Crystal record: ScV2N2I (P-6m2)

This crystal was modelled from ScV2N2Br (P-6m2; itself a randomly generated crystal) by replacing Br by I.

We optimised the atoms and lattice with plane-wave PBE in GPAW, keeping the symmetry. We then ran TPSS (VASP) and LDA (VASP) on the result. For comparison we relaxed it with the machine-learned potential PET-OMat-S.

Computing times, on virtual CPUs of a shared server
Method | k-points | One run
PBE (GPAW) | 13×13×4 | 2.5 min on 8 CPUs
LDA (VASP) | 13×13×4 | not given
TPSS (VASP) | 13×13×4 | not given
PET-OMat-S | n/a | under 1 s on 1 CPU
One run is the wall time to compute the 6-atom cell from scratch, at fixed geometry with those k-points, plus any analysis of its bands, orbitals and charges, which differs between methods.

The density of states is a broadened average over interpolated bands, and can be 20% or more from the value at the Fermi level itself. The formation energy's elemental references include the I2 molecule. The spins were started parallel, and another order may lie lower.

Property | Method and value
Formation energy (eV/atom) | PBE gives −0.682, PET-OMat-S gives −0.759
Spin moment per atom (μB) | PBE gives 0.12, TPSS gives 0.20, LDA gives 0.00
Volume per atom (Å³) | PBE gives 14.26, PET-OMat-S gives 14.19
Bulk modulus (GPa) | PET-OMat-S gives 112
Density of states at E_F (states/eV per atom) | PBE gives 0.77, TPSS gives 0.74, LDA gives 0.78

It has no band gap in PBE, and the states at the Fermi level are mainly V d.

At 0 K, PET-OMat-S finds no imaginary vibration in a supercell of 24 atoms.

The crystal is hexagonal (P-6m2). Its primitive cell in POSCAR format:
ScV2N2I
1.0
3.1803 0 0
-1.5902 2.7542 0
0 0 9.7688
N Sc V I
2 1 2 1
Direct
0.6667 0.3333 0.3533
0.6667 0.3333 0.6467
0 0 0.5
0.3333 0.6667 0.2694
0.3333 0.6667 0.7306
0.3333 0.6667 0